Relaxed structures: Pnna BiTaO4(010) on P2/c GdTaO4(001)

1 cell of BiTaO4(010) on 1 of GdTaO4(001), with [001] along [100]; the film is strained by +3.6% and −3.1% in the plane and −0.7% along its normal. The learned potential PET-MAD placed the film on the substrate, for up to three pairs of terminations. DFT then relaxed up to 6 Å on each side of the interface, with the rest of the substrate held and the rest of the film rigid, and the same atoms of each slab alone.

The interface (8 Bi, 7 Gd, 60 O and 15 Ta atoms), relaxed in r2SCAN+rVV10:
90
Lattice="5.141 0 0 0 5.4617 0 0 0 56" pbc="T T F"
O 0.25 2.74 6.922
O 3.376 5.14 7.105
Gd 1.882 1.294 8.021
Ta 4.482 3.945 7.969
O 0.667 5.08 8.718
O 3.162 2.975 9.059
O 0.49 2.45 9.525
O 3.096 0.409 9.788
Ta 4.282 1.624 10.613
Gd 1.693 4.163 10.603
O 0.291 0.396 11.412
O 2.929 2.407 11.828
O 0.17 3.023 12.031
O 2.782 5.005 12.454
Gd 1.393 1.283 13.236
Ta 3.963 3.785 13.236
O 0.004 5.005 14.019
O 2.629 3.068 14.514
O 4.988 2.394 14.603
O 2.472 0.457 15.098
Ta 3.654 1.676 15.881
Gd 1.083 4.179 15.881
O 4.835 0.457 16.663
O 2.32 2.394 17.159
O 4.678 3.068 17.248
O 2.163 5.005 17.743
Gd 0.774 1.283 18.526
Ta 3.344 3.785 18.526
O 4.526 5.005 19.308
O 2.012 3.033 19.749
O 4.389 2.406 19.957
O 1.885 0.412 20.387
Ta 3.051 1.629 21.177
Gd 0.474 4.168 21.185
O 4.191 0.396 22.02
O 1.731 2.486 22.294
O 4.195 2.947 22.725
O 1.474 5.073 23.117
Ta 2.812 3.88 23.759
Gd 0.279 1.288 23.916
O 3.912 5.107 24.624
O 1.996 2.694 24.872
Bi 2.83 0.379 26.862
O 4.791 1.047 27.246
O 3.618 3.925 27.295
O 2.028 1.941 28.455
O 1.588 4.866 28.533
Ta 3.034 3.456 29.036
Ta 0.348 0.801 29.087
O 4.563 2.46 29.678
O 4.096 5.151 29.689
O 1.215 0.942 30.888
O 2.197 3.66 30.858
Bi 2.861 0.099 32.009
Bi 0.565 2.829 32.014
O 2.17 1.971 33.154
O 1.254 4.701 33.152
O 4.262 0.766 34.273
O 4.307 3.498 34.275
Ta 2.998 2.299 34.927
Ta 0.429 5.03 34.929
O 1.771 0.734 35.581
O 1.658 3.465 35.58
O 3.829 1.983 36.705
O 4.737 4.718 36.704
Bi 3.134 0.121 37.845
Bi 0.289 2.848 37.85
O 4.742 0.973 38.986
O 3.826 3.708 38.989
O 1.68 2.19 40.108
O 1.742 4.919 40.111
Ta 0.427 0.649 40.764
Ta 2.998 3.38 40.762
O 4.325 2.201 41.416
O 4.238 4.934 41.418
O 1.26 0.968 42.538
O 2.168 3.694 42.541
Bi 2.861 0.099 43.679
Bi 0.565 2.829 43.685
O 2.242 2.037 44.736
O 1.235 4.727 44.817
O 4.488 1.152 45.881
O 4.053 3.901 45.918
Ta 3.075 2.398 46.53
Ta 0.452 5.222 46.579
O 1.921 0.785 47.068
O 1.432 3.38 47.129
O 3.836 2.368 48.308
O 5.016 4.972 48.428
Bi 0.477 3.086 48.993

The strained slab of Pnna BiTaO4(010) alone (8 Bi, 32 O and 8 Ta atoms), relaxed in r2SCAN+rVV10:
48
Lattice="5.141 0 0 0 5.4617 0 0 0 35.84" pbc="T T F"
Bi 2.986 5.361 6.808
O 3.601 3.457 7.33
O 4.802 0.589 7.444
O 1.593 2.113 8.655
O 2.033 5.006 8.653
Ta 0.385 0.546 9.242
Ta 3.017 3.184 9.171
O 4.565 4.494 9.832
O 4.139 1.794 9.882
O 2.23 3.668 10.937
O 1.237 0.907 11.024
Bi 2.906 0.099 12.083
Bi 0.61 2.829 12.088
O 2.216 1.971 13.228
O 1.299 4.702 13.226
O 4.307 0.767 14.347
O 4.352 3.498 14.348
Ta 3.043 2.299 15
Ta 0.474 5.03 15.003
O 1.816 0.735 15.655
O 1.703 3.465 15.653
O 3.874 1.983 16.779
O 4.782 4.718 16.777
Bi 3.179 0.121 17.918
Bi 0.334 2.848 17.924
O 4.787 0.974 19.06
O 3.871 3.708 19.062
O 1.725 2.19 20.181
O 1.787 4.919 20.185
Ta 0.472 0.649 20.838
Ta 3.043 3.38 20.835
O 4.37 2.201 21.489
O 4.283 4.934 21.492
O 1.305 0.968 22.612
O 2.213 3.694 22.615
Bi 2.906 0.099 23.753
Bi 0.61 2.829 23.758
O 2.287 2.037 24.81
O 1.28 4.727 24.891
O 4.533 1.152 25.955
O 4.098 3.901 25.991
Ta 3.12 2.398 26.603
Ta 0.497 5.222 26.653
O 1.966 0.785 27.142
O 1.477 3.38 27.202
O 3.881 2.368 28.382
O 5.061 4.972 28.502
Bi 0.522 3.087 29.067
